Relaxed surfaces of Cr3GeC (Cmcm)

Miller indices refer to the conventional cell with roughly a = 2.9 Å, b = 10.2 Å, c = 7.7 Å. A slab's termination, or an adsorbate's site, needn't be the most stable one. Unless it was free, the lattice is the bulk crystal's, which may come from another functional.

A (130) slab (12 C, 36 Cr and 12 Ge atoms), relaxed in PBEsol:
60
Lattice="6.6167 0 0 0 7.5742 0 0 0 26.0724" pbc="T T F"
Ge 6.268 5.681 6.997
C 3.489 0.035 7.519
C 3.489 3.752 7.519
Cr 1.627 4.181 7.606
Cr 1.627 7.18 7.606
Ge 0.676 1.894 7.685
Cr 3.817 5.681 7.698
Cr 5.356 0.361 7.87
Cr 5.356 3.426 7.87
Cr 3.198 1.894 8.034
Cr 3.561 4.141 9.547
Ge 1.622 5.681 9.452
Cr 5.754 5.681 9.497
Cr 3.561 7.22 9.547
C 5.464 3.788 9.736
C 5.464 7.573 9.736
Cr 0.751 0.379 9.963
Cr 5.259 1.894 9.989
Cr 0.751 3.408 9.963
Ge 2.681 1.894 10.357
Ge 3.45 5.681 11.527
Cr 5.419 4.131 11.649
Cr 5.419 7.23 11.649
Cr 0.904 5.681 11.796
C 0.683 0.01 11.904
C 0.683 3.777 11.904
Cr 0.482 1.894 12.139
Cr 2.57 0.331 12.252
Cr 2.57 3.456 12.252
Ge 4.554 1.894 12.433
Ge 5.229 5.681 13.641
Cr 0.596 4.118 13.823
Cr 0.596 7.244 13.823
Cr 2.685 5.681 13.937
C 2.484 3.797 14.171
C 2.484 7.564 14.171
Cr 2.263 1.894 14.28
Cr 4.365 0.344 14.426
Cr 4.365 3.443 14.426
Ge 6.333 1.894 14.548
Ge 0.486 5.681 15.718
Cr 2.416 4.166 16.111
Cr 4.525 5.681 16.086
Cr 2.416 7.196 16.111
C 4.319 0.001 16.339
C 4.319 3.786 16.339
Cr 6.222 0.354 16.528
Cr 6.222 3.433 16.528
Ge 1.545 1.894 16.624
Cr 4.03 1.894 16.578
Cr 6.585 5.681 18.041
Cr 4.427 4.148 18.205
Cr 4.427 7.214 18.205
Cr 5.967 1.894 18.377
Ge 2.49 5.681 18.389
Cr 1.539 0.394 18.47
Cr 1.539 3.393 18.47
C 6.294 3.822 18.556
C 6.294 7.539 18.556
Ge 3.515 1.894 19.078
